Relaxed surfaces of CsSnCuHgS4 (C2)

Miller indices refer to the conventional cell with roughly a = 10.3 Å, b = 8.7 Å, c = 6.1 Å, beta = 126.1°. A slab's termination, or an adsorbate's site, needn't be the most stable one. Unless it was free, the lattice is the bulk crystal's, which may come from another functional.

A (31-1) slab (4 Cs, 4 Cu, 4 Hg, 16 S and 4 Sn atoms), relaxed in r2SCAN+rVV10 with the first 13 atoms held:
32
Lattice="6.7338 0 0 -2.7245 10.5519 0 0 0 28.0588" pbc="T T F"
Cs 2.971 4.753 11.869
S -2.613 10.525 12.188
Cu 2.592 9.028 12.414
S -0.357 3.929 12.487
S 0.96 7.636 12.582
S 3.48 1.592 13.42
Sn 5.917 1.754 13.501
Hg -0.272 5.089 14.558
Cs -0.741 9.454 15.053
S 3.133 4.674 15.372
Cu 1.605 3.177 15.598
S 2.665 8.63 15.671
S -0.027 1.785 15.766
S 4.819 3.356 8.375
Cs 0.058 0.427 8.685
Cu -0.125 4.473 8.689
Hg 4.222 5.611 8.846
S 1.361 5.993 8.864
S 0.733 9.834 9.308
S 4.541 7.654 10.097
Sn 0.241 7.619 10.262
Hg 3.439 0.358 11.408
S -0.231 6.316 16.59
Sn 2.218 6.451 16.679
Hg 2.582 9.668 17.811
Cs 5.153 3.778 18.488
Cu -1.981 7.868 18.532
S -0.391 9.313 18.606
S 1.889 2.898 18.739
S 3.014 6.667 18.917
Sn 1.181 0.768 19.027
S 5.654 0.457 19.745
